Relaxed structures from a DFT study of Rh on Si's site at the 30° Shockley partial in Si (Fd-3m)

They can include metastable forms and reference structures, such as a clean host or a free molecule. Learned potentials proposed many of the starting structures, and made any amorphous part.

The defect in the dipole's cell (RhSi575, charge +1), relaxed in r2SCAN:
576
Lattice="20.5541 -18.8822 0.9265 19.5229 18.8822 -0.7957 0 0 15.3992" pbc="T T T"
Si 11.987 9.03 -0.321
Si 27.573 9.81 -0.254
Si 16.497 5.891 -0.151
Si 25.39 6.665 -0.156
Si 25.364 9.014 -0.177
Si 14.227 9.812 -0.211
Si 14.25 12.181 -0.201
Si 16.55 3.533 -0.079
Si 23.177 5.881 -0.112
Si 18.723 6.669 -0.119
Si 18.703 9.027 -0.143
Si 20.928 9.807 -0.135
Si 20.935 12.164 -0.115
Si 23.155 12.949 -0.137
Si 16.491 12.955 -0.133
Si 16.549 15.317 -0.068
Si 23.188 15.305 -0.077
Si 21.027 2.741 -0.031
Si 23.239 3.528 -0.047
Si 18.792 16.107 -0.037
Si 12.376 -0.412 0.141
Si 18.924 -0.395 0.094
Si 25.734 -0.379 0.105
Si 14.549 0.389 0.073
Si 21.133 0.388 0.084
Si 27.987 0.432 0.08
Si 19.052 -2.749 0.186
Si 12.421 -2.78 0.266
Si 25.787 -2.73 0.277
Si 28.088 -6.654 0.407
Si 10.287 -6.037 0.435
Si 10.281 -3.728 0.433
Si 30.317 -5.828 0.507
Si 30.325 -3.435 0.452
Si 8.049 -6.737 0.556
Si 5.873 -2.775 0.664
Si 32.597 -2.71 0.736
Si 5.944 -0.394 0.837
Si 3.778 0.411 0.924
Si 39.526 -0.407 1.05
Si 32.791 -0.342 0.979
Si 37.328 0.406 1.091
Si 4.059 2.764 1.151
Si 6.328 3.53 1.235
Si 6.374 5.895 1.314
Si 33.095 3.563 1.414
Si 33.125 5.914 1.474
Si 8.623 6.648 1.516
Si 28.716 6.685 1.626
Si 28.696 9.031 1.64
Si 10.87 9.841 1.577
Si 9.179 -0.625 1.711
Si 30.986 2.538 1.738
Si 10.947 2.693 1.678
Si 13.133 5.88 1.679
Si 15.352 9.034 1.728
Si 13.171 3.517 1.763
Si 26.573 3.529 1.822
Si 19.843 5.882 1.815
Si 26.513 5.882 1.757
Si 15.364 6.67 1.757
Si 22.061 6.663 1.81
Si 22.037 9.016 1.787
Si 17.584 9.812 1.777
Si 24.254 9.797 1.753
Si 24.252 12.146 1.77
Si 17.6 12.173 1.797
Si 19.83 12.954 1.817
Si 17.681 2.746 1.869
Si 24.367 2.742 1.878
Si 19.9 3.527 1.879
Si 19.88 15.312 1.882
Si 22.106 16.106 1.87
Si 15.598 -0.399 2.045
Si 22.292 -0.398 1.999
Si 11.24 0.367 2.037
Si 17.805 0.392 2.012
Si 24.507 0.389 1.976
Si 17.963 -16.108 2.077
Si 20.189 -15.313 2.061
Si 20.243 -12.953 2.143
Si 20.183 -3.532 2.119
Si 15.726 -2.753 2.131
Si 22.404 -2.751 2.129
Si 29.151 -0.202 2.122
Si 15.814 -12.172 2.195
Si 22.474 -12.168 2.161
Si 15.818 -9.817 2.226
Si 22.495 -9.805 2.195
Si 18.035 -9.028 2.189
Si 24.73 -9.021 2.244
Si 18.016 -6.672 2.179
Si 24.729 -6.652 2.227
Si 13.57 -5.907 2.241
Si 20.235 -5.888 2.172
Si 13.527 -3.553 2.192
Si 26.957 -3.468 2.236
Si 11.388 -9.071 2.348
Si 26.968 -5.85 2.307
Si 9.166 -2.885 2.323
Si 29.208 -2.61 2.331
Si 29.196 -9.852 2.402
Si 11.375 -6.731 2.369
Si 31.436 -6.658 2.462
Si 6.942 -5.962 2.498
Si 6.958 -3.622 2.539
Si 33.679 -5.891 2.631
Rh 31.352 0.401 2.632
Si 33.718 -3.516 2.684
Si 7.248 0.366 2.687
Si 35.98 -2.768 2.779
Si 2.706 -0.407 2.841
Si 0.513 0.403 2.885
Si 36.157 -0.406 2.964
Si 33.976 0.494 3
Si 7.473 2.705 3.144
Si 34.212 2.818 3.31
Si 32.024 6.703 3.414
Si 9.745 3.432 3.534
Si 29.834 3.612 3.531
Si 9.749 5.824 3.475
Si 29.808 5.946 3.542
Si 11.987 9.031 3.529
Si 11.985 6.649 3.577
Si 14.222 9.823 3.636
Si 27.586 9.799 3.586
Si 14.238 12.199 3.648
Si 14.317 2.737 3.73
Si 16.493 5.886 3.699
Si 23.185 5.881 3.733
Si 18.72 6.666 3.73
Si 25.397 6.669 3.684
Si 18.703 9.025 3.704
Si 25.369 9.019 3.668
Si 20.928 9.807 3.713
Si 20.941 12.166 3.731
Si 23.165 12.949 3.709
Si 16.482 12.964 3.717
Si 21.031 2.742 3.813
Si 27.663 2.757 3.768
Si 16.544 3.527 3.771
Si 23.242 3.526 3.794
Si 16.53 15.327 3.785
Si 23.211 15.307 3.767
Si 18.772 16.11 3.813
Si 18.96 -0.394 3.928
Si 21.167 0.39 3.914
Si 27.735 0.396 3.9
Si 21.271 -16.113 3.98
Si 16.895 -15.29 4.025
Si 23.514 -15.319 4.009
Si 19.059 -2.749 4.033
Si 12.225 -0.429 4.046
Si 25.547 -0.398 3.951
Si 14.439 0.386 3.952
Si 23.573 -12.96 4.089
Si 16.923 -12.94 4.106
Si 19.141 -12.159 4.076
Si 19.149 -9.805 4.111
Si 21.373 -9.025 4.116
Si 21.355 -6.669 4.104
Si 16.902 -5.892 4.105
Si 23.582 -5.892 4.136
Si 16.85 -3.538 4.055
Si 23.534 -3.536 4.074
Si 12.414 -2.776 4.122
Si 25.758 -2.743 4.12
Si 25.816 -12.186 4.156
Si 12.507 -9.844 4.241
Si 25.842 -9.818 4.182
Si 14.711 -9.034 4.16
Si 14.692 -6.683 4.154
Si 28.08 -9.039 4.299
Si 28.087 -6.659 4.257
Si 10.244 -5.918 4.29
Si 10.224 -3.556 4.295
Si 30.332 -3.46 4.299
Si 8.047 -6.734 4.404
Si 30.323 -5.846 4.357
Si 5.915 -2.796 4.505
Si 32.602 -2.733 4.612
Si 6.125 -0.433 4.625
Si 3.916 0.392 4.727
Si 32.838 -0.379 4.876
Si 39.443 -0.401 4.905
Si 37.227 0.409 4.951
Si 30.737 0.642 4.98
Si 4.079 2.755 4.989
Si 6.343 3.52 5.068
Si 6.382 5.888 5.155
Si 33.109 3.623 5.253
Si 33.129 5.958 5.327
Si 8.628 6.646 5.361
Si 10.871 9.84 5.429
Si 10.921 2.679 5.543
Si 30.899 2.888 5.478
Si 13.125 5.87 5.532
Si 28.708 6.69 5.501
Si 28.694 9.034 5.499
Si 13.158 3.501 5.617
Si 26.501 5.899 5.612
Si 15.358 6.664 5.605
Si 15.35 9.03 5.572
Si 22.037 9.015 5.634
Si 17.584 9.809 5.622
Si 24.254 9.794 5.601
Si 24.249 12.143 5.623
Si 17.603 12.171 5.638
Si 17.686 2.746 5.714
Si 24.346 2.746 5.734
Si 19.903 3.527 5.725
Si 26.542 3.551 5.673
Si 19.846 5.882 5.661
Si 22.064 6.662 5.654
Si 19.834 12.954 5.66
Si 19.885 15.313 5.72
Si 22.115 16.107 5.706
Si 17.831 0.393 5.833
Si 17.944 -16.114 5.939
Si 20.174 -15.317 5.918
Si 15.633 -0.399 5.851
Si 22.251 -0.4 5.873
Si 28.87 -0.396 5.862
Si 24.448 0.393 5.863
Si 20.231 -12.959 5.995
Si 15.82 -12.151 6.044
Si 22.461 -12.174 6.013
Si 22.483 -9.815 6.045
Si 18.038 -9.022 6.041
Si 18.015 -6.669 6.033
Si 20.233 -5.888 6.024
Si 13.533 -3.557 6.04
Si 20.179 -3.533 5.971
Si 15.731 -2.754 5.972
Si 22.397 -2.752 5.981
Si 11.091 0.348 5.987
Si 15.821 -9.803 6.078
Si 24.716 -9.038 6.095
Si 24.707 -6.677 6.077
Si 13.575 -5.91 6.083
Si 26.903 -3.53 6.082
Si 11.388 -9.074 6.171
Si 11.378 -6.736 6.169
Si 26.939 -5.892 6.156
Si 29.136 -2.724 6.163
Si 29.197 -9.853 6.25
Si 31.437 -6.66 6.318
Si 9.143 -2.876 6.301
Si 6.937 -5.966 6.35
Si 6.943 -3.628 6.417
Si 33.677 -5.887 6.493
Si 33.719 -3.512 6.569
Si 35.977 -2.757 6.645
Si 2.754 -0.405 6.627
Si 7.09 0.392 6.637
Si 0.552 0.404 6.679
Si 36.085 -0.388 6.856
Si 9.14 -0.623 6.954
Si 33.855 0.457 6.952
Si 7.446 2.723 7.013
Si 34.141 2.797 7.166
Si 9.743 5.829 7.329
Si 32.021 6.724 7.278
Si 9.73 3.441 7.389
Si 29.821 3.589 7.449
Si 29.815 5.934 7.42
Si 11.982 6.648 7.428
Si 11.989 9.028 7.378
Si 27.573 9.809 7.434
Si 16.499 5.89 7.546
Si 25.385 6.672 7.54
Si 25.363 9.019 7.521
Si 14.227 9.813 7.483
Si 14.251 12.184 7.493
Si 14.332 2.737 7.577
Si 27.642 2.773 7.603
Si 16.553 3.533 7.619
Si 23.175 5.883 7.586
Si 18.726 6.668 7.578
Si 18.705 9.026 7.553
Si 20.93 9.806 7.562
Si 20.936 12.164 7.58
Si 23.157 12.947 7.559
Si 16.493 12.957 7.561
Si 16.553 15.318 7.627
Si 23.19 15.304 7.619
Si 27.771 0.426 7.749
Si 21.021 2.742 7.667
Si 23.229 3.531 7.65
Si 18.793 16.108 7.657
Si 21.282 -16.115 7.822
Si 23.523 -15.324 7.847
Si 12.38 -0.412 7.842
Si 18.919 -0.395 7.792
Si 25.584 -0.399 7.791
Si 14.554 0.389 7.773
Si 21.125 0.389 7.781
Si 16.85 -15.311 7.878
Si 23.577 -12.964 7.932
Si 19.127 -12.171 7.928
Si 16.842 -3.534 7.907
Si 23.527 -3.538 7.926
Si 19.052 -2.748 7.885
Si 16.903 -12.954 7.957
Si 25.82 -12.195 8.001
Si 19.143 -9.813 7.961
Si 25.841 -9.826 8.03
Si 14.706 -9.029 8.013
Si 21.367 -9.031 7.967
Si 14.683 -6.68 8.008
Si 21.351 -6.674 7.956
Si 16.894 -5.888 7.957
Si 23.577 -5.895 7.987
Si 12.422 -2.78 7.965
Si 25.751 -2.75 7.972
Si 12.492 -9.814 8.097
Si 28.079 -9.046 8.15
Si 28.081 -6.666 8.109
Si 10.289 -6.039 8.133
Si 10.283 -3.729 8.132
Si 30.316 -5.846 8.209
Si 30.316 -3.458 8.158
Si 8.05 -6.738 8.25
Si 5.876 -2.78 8.361
Si 32.585 -2.714 8.495
Si 5.945 -0.397 8.528
Si 3.779 0.41 8.611
Si 39.52 -0.404 8.718
Si 37.32 0.409 8.757
Si 4.06 2.762 8.848
Si 32.78 -0.367 8.911
Si 6.329 3.529 8.933
Si 6.374 5.893 9.014
Si 33.103 3.618 9.136
Si 33.13 5.955 9.181
Si 8.623 6.646 9.216
Si 28.693 6.731 9.342
Si 28.685 9.063 9.347
Si 10.872 9.836 9.277
Si 9.179 -0.626 9.411
Si 10.948 2.693 9.378
Si 30.9 2.88 9.389
Si 13.134 5.88 9.379
Si 15.354 9.032 9.423
Si 13.173 3.516 9.463
Si 26.542 3.55 9.531
Si 19.845 5.883 9.516
Si 26.501 5.901 9.462
Si 15.365 6.668 9.454
Si 22.064 6.664 9.512
Si 22.038 9.017 9.488
Si 17.587 9.81 9.473
Si 24.255 9.799 9.455
Si 24.252 12.148 9.47
Si 17.604 12.17 9.49
Si 19.833 12.953 9.512
Si 17.684 2.747 9.57
Si 24.346 2.746 9.582
Si 19.902 3.528 9.583
Si 19.886 15.311 9.576
Si 22.111 16.106 9.566
Si 15.603 -0.397 9.748
Si 22.261 -0.399 9.711
Si 28.812 -0.382 9.711
Si 11.241 0.366 9.736
Si 17.811 0.394 9.717
Si 24.459 0.393 9.697
Si 17.954 -16.113 9.777
Si 20.181 -15.317 9.757
Si 20.236 -12.959 9.841
Si 20.178 -3.533 9.821
Si 15.729 -2.751 9.832
Si 22.395 -2.752 9.833
Si 15.818 -12.153 9.899
Si 22.467 -12.177 9.86
Si 15.821 -9.804 9.927
Si 22.484 -9.818 9.894
Si 18.037 -9.023 9.89
Si 24.717 -9.041 9.944
Si 18.015 -6.67 9.88
Si 24.705 -6.679 9.927
Si 13.571 -5.904 9.943
Si 20.232 -5.888 9.873
Si 13.529 -3.55 9.893
Si 26.896 -3.53 9.935
Si 26.936 -5.893 10.007
Si 9.167 -2.887 10.023
Si 29.12 -2.71 10.018
Si 30.879 0.613 9.965
Si 29.197 -9.855 10.102
Si 11.387 -9.063 10.053
Si 11.376 -6.726 10.072
Si 31.445 -6.664 10.163
Si 6.945 -5.969 10.198
Si 6.959 -3.627 10.239
Si 33.694 -5.908 10.336
Si 33.742 -3.544 10.395
Si 7.243 0.364 10.385
Si 36.008 -2.775 10.483
Si 2.71 -0.406 10.525
Si 0.52 0.405 10.563
Si 36.284 -0.42 10.681
Si 34.124 0.394 10.739
Si 7.472 2.704 10.843
Si 34.201 2.766 10.996
Si 32.028 6.718 11.129
Si 9.744 3.431 11.233
Si 9.749 5.823 11.175
Si 11.988 9.029 11.23
Si 29.799 3.712 11.289
Si 29.791 6.019 11.268
Si 11.985 6.648 11.277
Si 14.228 9.81 11.336
Si 27.586 9.801 11.306
Si 14.251 12.177 11.347
Si 14.318 2.737 11.431
Si 16.493 5.887 11.399
Si 23.185 5.882 11.44
Si 18.721 6.667 11.43
Si 25.396 6.676 11.396
Si 18.704 9.026 11.404
Si 25.368 9.024 11.374
Si 20.929 9.808 11.413
Si 20.941 12.167 11.431
Si 16.492 12.951 11.417
Si 23.164 12.95 11.41
Si 21.033 2.744 11.521
Si 27.658 2.769 11.452
Si 16.544 3.528 11.472
Si 23.242 3.528 11.508
Si 16.551 15.31 11.481
Si 23.211 15.309 11.468
Si 18.789 16.105 11.512
Si 18.964 -0.392 11.64
Si 21.172 0.391 11.638
Si 27.711 0.405 11.619
Si 21.273 -16.114 11.676
Si 16.88 -15.307 11.726
Si 23.515 -15.32 11.704
Si 19.062 -2.746 11.737
Si 12.225 -0.428 11.746
Si 25.537 -0.396 11.659
Si 14.44 0.387 11.653
Si 16.918 -12.952 11.803
Si 23.574 -12.96 11.787
Si 19.137 -12.167 11.776
Si 19.146 -9.81 11.811
Si 21.37 -9.03 11.816
Si 21.351 -6.673 11.806
Si 16.905 -5.889 11.807
Si 23.577 -5.895 11.837
Si 16.852 -3.536 11.757
Si 23.528 -3.539 11.779
Si 12.414 -2.775 11.822
Si 25.748 -2.745 11.826
Si 25.816 -12.186 11.856
Si 12.51 -9.833 11.948
Si 25.842 -9.819 11.882
Si 14.714 -9.027 11.863
Si 14.694 -6.677 11.856
Si 28.082 -9.04 11.999
Si 28.09 -6.661 11.956
Si 10.244 -5.916 11.993
Si 30.328 -5.841 12.05
Si 10.223 -3.555 11.996
Si 30.341 -3.454 11.994
Si 8.047 -6.733 12.115
Si 5.915 -2.797 12.205
Si 32.634 -2.742 12.313
Si 6.118 -0.433 12.324
Si 3.906 0.393 12.427
Si 30.952 0.601 12.425
Si 33.016 -0.413 12.633
Si 39.51 -0.409 12.609
Si 37.33 0.403 12.65
Si 4.077 2.755 12.689
Si 6.341 3.52 12.767
Si 33.136 3.606 12.947
Si 6.382 5.889 12.855
Si 33.145 5.944 13.025
Si 30.943 2.843 13.114
Si 8.628 6.647 13.061
Si 10.871 9.844 13.128
Si 10.919 2.68 13.243
Si 13.124 5.87 13.233
Si 28.698 9.028 13.226
Si 13.156 3.501 13.317
Si 26.509 5.894 13.318
Si 15.358 6.662 13.307
Si 28.719 6.681 13.252
Si 15.351 9.027 13.276
Si 22.036 9.017 13.337
Si 17.585 9.807 13.325
Si 24.252 9.796 13.306
Si 24.247 12.145 13.326
Si 17.605 12.167 13.343
Si 17.686 2.748 13.417
Si 24.365 2.743 13.442
Si 19.904 3.529 13.43
Si 26.563 3.546 13.382
Si 19.845 5.884 13.364
Si 22.063 6.664 13.359
Si 19.835 12.952 13.363
Si 19.888 15.311 13.425
Si 22.116 16.108 13.41
Si 29.023 -0.344 13.468
Si 17.829 0.395 13.538
Si 17.963 -16.112 13.629
Si 20.186 -15.312 13.615
Si 15.632 -0.399 13.553
Si 22.286 -0.395 13.592
Si 24.498 0.393 13.599
Si 20.238 -12.955 13.694
Si 15.828 -12.152 13.743
Si 22.467 -12.169 13.713
Si 22.488 -9.809 13.745
Si 18.041 -9.021 13.741
Si 18.018 -6.667 13.735
Si 20.236 -5.885 13.726
Si 13.533 -3.556 13.741
Si 20.185 -3.53 13.675
Si 15.731 -2.753 13.673
Si 22.405 -2.749 13.689
Si 11.087 0.348 13.686
Si 15.825 -9.803 13.778
Si 24.722 -9.03 13.795
Si 24.717 -6.666 13.776
Si 13.575 -5.91 13.785
Si 26.925 -3.508 13.779
Si 29.161 -2.686 13.847
Si 11.388 -9.073 13.878
Si 11.378 -6.734 13.873
Si 26.951 -5.875 13.852
Si 29.198 -9.851 13.951
Si 31.44 -6.653 14.016
Si 9.141 -2.875 14.002
Si 6.935 -5.962 14.057
Si 6.94 -3.624 14.12
Si 33.691 -5.91 14.19
Si 33.742 -3.546 14.245
Si 36.001 -2.771 14.335
Si 2.761 -0.404 14.342
Si 7.082 0.393 14.339
Si 0.564 0.402 14.4
Si 36.223 -0.413 14.553
Si 34.041 0.423 14.597
Si 9.135 -0.621 14.653
Si 7.443 2.722 14.713
Si 34.185 2.781 14.85
Si 9.742 5.83 15.029
Si 32.033 6.705 14.973
Si 9.728 3.441 15.089
Si 29.863 5.829 15.134
Si 11.98 6.649 15.127
Si 29.931 3.436 15.189
Si 14.329 2.737 15.276
Si 27.699 2.758 15.294
Si 21.286 -16.113 15.522
Si 23.526 -15.321 15.548
Si 16.874 -15.308 15.573
Si 23.581 -12.961 15.632
Si 19.137 -12.165 15.628
Si 16.842 -3.535 15.607
Si 23.554 -3.523 15.628
Si 16.917 -12.953 15.654
Si 25.823 -12.19 15.701
Si 19.151 -9.808 15.661
Si 25.845 -9.82 15.729
Si 14.707 -9.036 15.713
Si 21.376 -9.023 15.667
Si 14.683 -6.684 15.708
Si 21.364 -6.665 15.656
Si 16.894 -5.89 15.657
Si 23.593 -5.881 15.687
Si 12.495 -9.828 15.796
Si 28.082 -9.037 15.849
